Relaxed surfaces of GeSb3O6 (P21)

Miller indices refer to the conventional cell with roughly a = 5.4 Å, b = 5.1 Å, c = 23.5 Å, beta = 93.2°. A slab's termination, or an adsorbate's site, needn't be the most stable one. Unless it was free, the lattice is the bulk crystal's, which may come from another functional.

A (012) slab (12 Ge, 72 O and 36 Sb atoms), relaxed in r2SCAN with the first 42 atoms held:
120
Lattice="5.417 0 0 -1.4549 25.6969 0 0 0 27.8764" pbc="T T F"
Ge 2.244 5.09 11.304
O 3.439 3.755 11.831
Sb -0.308 11.229 12.097
O 1.419 10.236 12.238
Sb -0.401 24.7 12.166
Sb 1.602 17.953 12.274
O -0.147 16.951 12.409
O 1.38 23.872 12.41
Ge 3.173 1.868 12.693
Ge 4.933 4.291 12.83
Sb 4.363 7.433 13.037
O 4.134 9.821 13.136
O 3.963 23.366 13.189
O 1.016 5.261 13.289
Sb 2.36 13.999 13.346
O 2.558 16.556 13.323
Sb -1.147 20.757 13.444
O 4.787 2.671 13.624
O 3.91 5.535 13.637
O 0.494 12.213 13.665
O 3.205 12.189 13.682
O 2.582 7.82 13.807
O 0.757 18.944 13.826
O 3.468 18.939 13.796
O 4.401 0.302 13.925
O 1.978 2.395 14.028
Sb 2.364 10.366 13.969
O 0.053 25.558 13.963
Sb 4.31 17.126 14.144
O 4.109 14.585 14.17
Sb 2.344 24.073 14.16
Ge 0.484 1.3 14.319
O 2.543 21.332 14.265
O -0.001 7.597 14.708
Sb 1.619 6.405 14.856
O 1.404 14.187 15.083
Sb -0.348 13.198 15.227
O -0.172 20.96 15.182
Sb 1.598 19.98 15.353
O 0.63 1.826 16.045
Ge 2.244 3.055 15.995
O 3.439 1.72 16.523
O 3.738 5.858 7.125
Sb -0.526 13.294 7.552
Sb 1.515 19.964 7.641
Sb 1.324 1.085 7.691
O 1.16 12.233 7.661
Ge 3.116 4.201 7.794
O -0.199 18.991 7.817
O 3.022 0.157 7.904
Sb 4.15 9.561 8.424
Ge 4.581 6.477 8.513
O 0.636 7.447 8.49
O 3.96 11.839 8.585
Sb 2.295 16.033 8.694
Sb -1.109 22.914 8.725
O -1.195 25.402 8.675
O 2.465 18.663 8.799
O 3.075 14.176 8.918
O 0.339 14.394 8.949
O 4.601 2.353 8.974
O 0.791 21.173 9.015
O 3.473 21.065 9.101
O 1.819 4.634 9.163
O 3.512 7.702 9.238
O 2.351 9.967 9.2
O 4.584 4.842 9.27
Sb 2.15 12.335 9.342
O 1.653 2.05 9.379
Sb 4.035 0.476 9.547
Sb 4.243 19.235 9.507
Ge 0.472 3.467 9.585
O 4.005 16.636 9.593
O 2.61 23.484 9.625
Sb 1.445 8.406 10.106
O -0.176 9.699 10.061
O 1.366 16.194 10.454
O -0.132 23.054 10.476
Sb -0.411 15.276 10.614
Sb 1.652 22.081 10.609
O 0.661 3.851 11.36
Sb -0.298 9.127 16.737
Sb -0.525 22.692 16.802
O 1.441 8.178 16.914
Sb 1.589 15.884 16.884
O -0.173 14.932 17.045
O 1.257 21.935 17.198
Ge 1.574 25.677 17.388
Ge 4.971 2.228 17.532
Sb 4.404 5.396 17.737
O 4.112 7.751 17.776
Sb 2.382 12.012 17.939
O 2.566 14.503 17.917
O 1.084 3.158 17.985
O 3.854 21.454 17.968
Sb 4.198 18.752 18.095
O 4.828 0.556 18.251
O 3.978 3.457 18.348
O 0.476 10.023 18.397
O 3.206 10.184 18.397
O 2.625 5.714 18.521
O 0.748 16.805 18.514
O 3.44 16.922 18.466
O -0.161 23.793 18.457
Sb 2.365 8.364 18.659
O 4.162 12.566 18.675
Sb 4.298 15.101 18.79
O 2.433 19.313 18.836
O 2.137 0.622 18.866
Sb 2.198 21.952 18.958
O 2.631 23.936 19.19
Ge -1.291 24.887 19.193
O 0.071 5.543 19.37
Sb 1.617 4.331 19.511
O 1.389 12.218 19.621
Sb -0.311 11.204 19.775
O -0.234 18.961 19.784
Sb 1.471 17.969 19.933
Ge 2.363 0.41 20.635
O -0.756 25.37 20.786

A (001) slab (4 Ge, 24 O and 12 Sb atoms), relaxed in r2SCAN:
40
Lattice="5.1139 0 0 0 5.417 0 0 0 36.3838" pbc="T T F"
O 1.507 1.058 7.214
O 2.603 3.766 7.186
Sb 3.067 0.104 7.935
Sb 1.079 2.813 7.983
O 1.968 2.175 9.633
O 2.246 4.886 9.623
Sb 1.059 0.286 11.066
Sb 3.091 3.03 11.112
O 2.514 1.285 11.985
O 1.606 3.999 11.961
O 4.894 5.405 13.326
O 4 2.818 13.482
Sb 3.44 1.045 14.169
Sb 0.406 3.789 14.368
O 4.772 1.505 15.651
O 4.53 4.403 16.039
Ge 2.791 3.175 16.989
Ge 4.512 0.485 17.116
O 3.807 1.977 18.001
O 3.329 4.787 18.1
O 0.772 0.63 18.284
O 1.25 3.44 18.383
Ge 1.955 4.932 19.268
Ge 0.235 2.242 19.395
O 1.973 1.014 20.345
O 2.215 3.912 20.733
Sb 2.963 1.628 22.016
Sb 0.883 4.372 22.215
O 1.443 2.599 22.901
O 2.337 0.012 23.058
O 4.163 1.418 24.422
O 5.071 4.132 24.399
Sb 0.534 2.387 25.272
Sb 3.616 5.131 25.318
O 4.803 0.532 26.761
O 4.524 3.242 26.751
Sb 3.636 2.604 28.401
Sb 0.51 5.313 28.448
O 0.046 1.651 29.198
O 4.064 4.359 29.17

A (012) slab (12 Ge, 72 O and 36 Sb atoms), relaxed in r2SCAN with the first 45 atoms held:
120
Lattice="5.417 0 0 -1.4549 25.6969 0 0 0 28.0883" pbc="T T F"
O 3.439 1.72 11.566
Sb -0.308 9.194 11.831
Sb -0.401 22.664 11.901
O 1.419 8.201 11.972
Sb 1.602 15.917 12.008
O -0.147 14.915 12.143
O 1.38 21.837 12.144
Ge 1.718 25.53 12.427
Ge 4.933 2.255 12.564
Sb 4.363 5.397 12.771
O 4.134 7.785 12.87
O 3.963 21.331 12.923
O 1.016 3.225 13.023
Sb 2.36 11.963 13.08
O 2.558 14.52 13.057
Sb 4.27 18.721 13.178
O 4.787 0.636 13.358
O 3.91 3.499 13.372
O 0.494 10.178 13.399
O 3.205 10.153 13.416
O 2.582 5.785 13.541
O 3.468 16.904 13.53
O 0.757 16.908 13.56
Sb 2.364 8.33 13.703
O 0.053 23.522 13.697
O 2.946 23.964 13.659
O 1.978 0.36 13.763
O 4.109 12.549 13.904
Sb 4.31 15.091 13.878
Sb 2.344 22.038 13.894
O 2.543 19.297 13.999
Ge -0.971 24.962 14.053
O -0.001 5.562 14.443
Sb 1.619 4.37 14.59
O 1.404 12.152 14.817
O -0.172 18.925 14.916
Sb -0.348 11.163 14.961
Sb 1.598 17.944 15.087
Ge 2.244 1.02 15.729
O -0.825 25.488 15.779
O 1.984 25.381 16.257
Sb -0.308 7.158 16.523
Sb -0.401 20.629 16.592
O 1.419 6.165 16.664
Sb 1.602 13.882 16.7
Sb -0.344 24.729 7.135
Sb -0.23 11.296 7.168
Ge 4.946 4.609 7.336
O 1.496 10.378 7.349
Sb 1.447 17.925 7.395
O 1.397 23.927 7.458
O -0.262 16.966 7.613
Ge 3.273 1.83 7.886
O 0.931 5.674 7.9
Sb 4.458 7.557 7.955
O 3.762 5.694 8.324
O 4.046 23.532 8.306
O 4.285 10.034 8.386
Sb 2.267 14.052 8.398
O 0.387 12.614 8.493
Sb -1.111 20.78 8.478
O 4.806 2.861 8.556
O 2.376 16.682 8.612
O 1.453 0.212 8.661
O 0.779 19.26 8.685
O 2.675 8.053 8.789
O 3.138 12.316 8.847
O 4.317 0.473 8.901
O 3.455 19.025 8.902
O 2.064 2.55 9.144
Sb 2.438 10.322 9.081
Sb 2.368 24.127 9.169
Ge 0.451 1.592 9.265
O 3.981 14.762 9.343
Sb 4.185 17.099 9.321
O 2.618 21.48 9.37
Sb 1.72 6.416 9.547
O 0.056 7.623 9.648
O 1.318 14.292 10.13
Sb -0.441 13.29 10.231
O -0.137 21.051 10.213
Sb 1.651 20.069 10.342
O 0.612 1.885 11.049
Ge 2.28 3.12 11.071
O -0.161 12.936 16.855
Ge 1.675 23.63 16.88
O 1.284 19.734 17.049
Ge 5.039 0.101 17.328
Sb 4.468 3.284 17.499
O 4.123 5.737 17.514
O 3.914 19.323 17.644
Sb 2.352 9.939 17.744
O 2.56 12.499 17.737
O 1.154 1.035 17.77
Sb 4.323 16.659 17.836
O 3.554 24.066 17.844
O 4.042 1.358 18.089
O 0.467 8.044 18.171
O 3.191 8.137 18.201
O 2.691 3.62 18.276
O 0.783 14.837 18.302
O -0.341 21.699 18.309
Sb 2.381 6.27 18.395
O 3.478 14.904 18.364
O 0.923 24.18 18.447
O 4.131 10.538 18.477
Sb 4.299 13.02 18.599
O 2.536 17.29 18.559
Sb 2.299 19.636 18.734
O 2.49 21.789 18.918
O 0.14 3.44 19.123
Ge 4.079 22.87 19.241
Sb 1.689 2.224 19.285
O 1.37 10.195 19.429
O -0.116 17.009 19.507
Sb -0.328 9.177 19.578
Sb 1.569 15.967 19.704
Ge 1.44 23.108 19.735
O 2.927 23.655 20.464
O -0.058 22.862 20.564

A (010) slab (8 Ge, 48 O and 24 Sb atoms), relaxed in r2SCAN with the first 31 atoms held:
80
Lattice="5.417 0 0 -1.4549 23.5738 0 0 0 24.3851" pbc="T T F"
O 2.582 4.702 10.249
O -0.147 12.522 10.447
O 2.543 17.28 10.406
Ge 4.933 1.075 10.758
O 1.016 2.148 10.793
O 3.468 14.898 10.928
O 3.91 2.538 11.004
O 0.757 14.914 10.953
O -0.001 4.856 11.165
O 2.558 12.523 11.442
O -0.172 17.304 11.395
Ge 1.718 22.372 11.596
Sb 1.619 3.821 11.775
Sb 1.598 16.472 11.942
Sb 4.31 13.373 11.969
O 3.332 23.48 12.131
Sb -0.401 19.534 12.254
Sb -0.308 7.149 12.438
Sb 2.36 10.187 12.481
O 0.523 23.387 12.612
O 1.38 18.872 12.806
O 1.419 6.294 12.962
O 4.109 11.052 13.004
Ge -0.971 22.498 13.314
O 2.946 21.426 13.35
O 0.494 8.676 13.485
O 3.205 8.66 13.51
O 0.053 21.036 13.56
O 3.963 18.718 13.722
O 4.134 6.27 13.952
O 1.404 11.051 13.999
Sb -0.369 7.232 7.446
Sb 0.002 19.532 7.372
Sb 2.36 10.165 7.521
O 0.21 23.46 7.459
O 1.737 18.798 7.855
O 1.303 6.273 7.952
O 4.039 11.089 8.065
O 3.366 21.318 8.067
O 3.139 8.53 8.329
O 0.433 8.808 8.337
Ge -0.662 22.333 8.439
O 0.478 20.971 8.679
Ge 2.246 1.113 8.837
O -1.101 18.693 8.785
O 4.12 6.286 8.948
O 1.436 11.033 9.057
Sb 2.667 19.781 9.279
Sb 2.31 6.994 9.457
Sb -0.363 10.305 9.538
Sb 4.373 4.025 9.688
O -0.72 23.53 9.781
Sb 1.623 13.398 9.916
Sb 4.279 16.43 9.861
O 3.501 0.16 9.984
Ge 2.389 1.067 14.089
Sb 2.331 19.745 14.333
Sb 2.362 7.12 14.486
Sb -0.36 10.215 14.539
O 0.644 0.128 14.681
Sb 4.488 4.042 14.669
Sb 4.209 16.528 14.834
Sb 1.584 13.312 14.903
O 1.916 23.49 15.177
O 2.68 4.514 15.308
O 2.438 17.304 15.322
O -0.203 12.54 15.394
O 4.132 2.374 15.785
Ge 5.205 1.03 16.016
O 0.742 14.804 16.077
O 3.45 15.05 16.053
O 0.114 4.698 16.215
O -0.188 17.371 16.277
O 1.311 1.9 16.421
O 2.593 12.513 16.373
Sb 1.718 3.803 16.891
Sb 4.268 13.456 16.901
Sb 1.486 16.474 16.854
Ge 1.645 22.86 16.852
O 3.259 23.55 17.333

A (011) slab (12 Ge, 72 O and 36 Sb atoms), relaxed in r2SCAN with the first 57 atoms held:
120
Lattice="5.417 0 0 -1.4549 24.1221 0 0 0 29.9319" pbc="T T F"
O 4.787 0.293 11.436
O -0.001 5.335 11.542
O 1.978 0.1 11.886
Sb 1.619 4.195 11.918
O 3.963 19.424 11.982
Sb 1.602 13.936 12.138
O 2.946 22.149 12.192
O 0.053 21.724 12.315
Ge -0.971 23.205 12.385
O -0.147 12.979 12.465
Sb 4.27 16.913 12.739
Sb 2.344 20.306 12.797
Sb -0.308 7.306 13.272
O 2.558 12.769 13.438
O 3.468 15.199 13.439
O 2.543 17.638 13.433
O 0.757 15.209 13.467
O 1.419 6.359 13.603
Ge 2.244 1.13 13.687
Sb 2.36 10.265 13.958
O -0.825 24.057 13.975
Sb 4.31 13.488 14.133
O -0.172 17.451 14.405
O 1.984 24.045 14.464
O 4.134 6.126 14.565
O 0.494 8.576 14.618
O 3.205 8.555 14.64
O 4.109 11 14.652
Sb 1.598 16.523 14.763
Sb 4.363 3.765 14.932
Ge 4.933 0.643 15.339
Sb 2.364 6.823 15.275
O 1.016 1.683 15.602
O 2.582 4.295 15.612
O 1.404 10.788 15.625
Sb -0.401 19.448 15.717
Ge 1.718 22.362 15.677
O 3.91 2.02 15.89
Sb -0.348 9.846 15.959
O 1.38 18.684 16.117
O 3.332 23.331 16.434
O -0.001 4.251 16.539
Sb 1.619 3.11 16.916
O 0.523 23.138 16.884
O 3.963 18.34 16.979
Sb 1.602 12.851 17.135
O 2.946 21.065 17.19
O 0.053 20.64 17.313
Ge -0.971 22.121 17.382
O -0.147 11.895 17.463
Sb 4.27 15.829 17.737
Sb 2.344 19.222 17.794
Sb -0.308 6.222 18.269
O 2.558 11.685 18.436
O 3.468 14.115 18.436
O 2.543 16.554 18.431
O 0.757 14.125 18.465
Sb 1.59 15.002 7.296
O -0.084 13.982 7.665
Sb 4.32 17.923 7.832
O 3.527 16.181 8.339
Sb -0.293 8.417 8.366
O 0.818 16.446 8.407
O 2.648 18.736 8.544
O 2.519 13.869 8.646
O 1.414 7.469 8.681
O 0.444 1.227 8.847
Ge 1.973 2.264 8.868
Sb 2.34 11.374 8.993
Sb 4.317 14.499 9.25
O 0.459 9.812 9.54
O -0.168 18.49 9.511
O 3.231 0.979 9.573
O 4.182 7.277 9.696
O 3.193 9.661 9.677
O 4.078 12.146 9.752
Sb 4.383 4.846 9.92
Sb 1.644 17.697 9.853
Ge 4.849 1.658 10.219
Sb 2.384 7.881 10.338
O 1.091 2.852 10.544
Ge 1.667 23.459 10.605
O 2.633 5.42 10.677
O 1.4 11.884 10.679
Sb -0.406 20.549 10.713
O 3.968 3.097 10.835
Sb -0.36 10.959 10.999
O 1.368 19.73 11.136
Ge 2.23 0.074 18.64
O 1.429 5.321 18.622
Sb 2.35 9.261 18.898
O -0.858 22.984 18.975
Sb 4.32 12.373 19.14
O -0.155 16.324 19.444
O 4.137 9.955 19.516
O 1.922 22.982 19.516
O 4.113 5.08 19.566
O 0.46 7.43 19.704
O 3.192 7.567 19.71
Sb 1.648 15.381 19.749
Sb 4.401 2.778 19.901
Sb 2.351 5.81 20.304
Ge 3.477 23.734 20.321
O 1.361 9.796 20.511
Sb -0.373 18.296 20.506
O 1.056 0.589 20.581
O 2.608 3.225 20.602
O 3.935 0.99 20.827
Ge 1.58 21.469 20.765
Sb -0.337 8.822 20.855
O 1.452 17.727 21.034
O 0.062 3.192 21.49
O 3.286 22.317 21.458
Sb 1.619 2.031 21.846
O 3.984 17.387 21.908
O 0.038 19.663 21.979
O 0.4 22.206 22.074
Ge -0.963 21.087 22.189
Sb 2.417 18.224 22.721
O 2.997 20.184 22.729
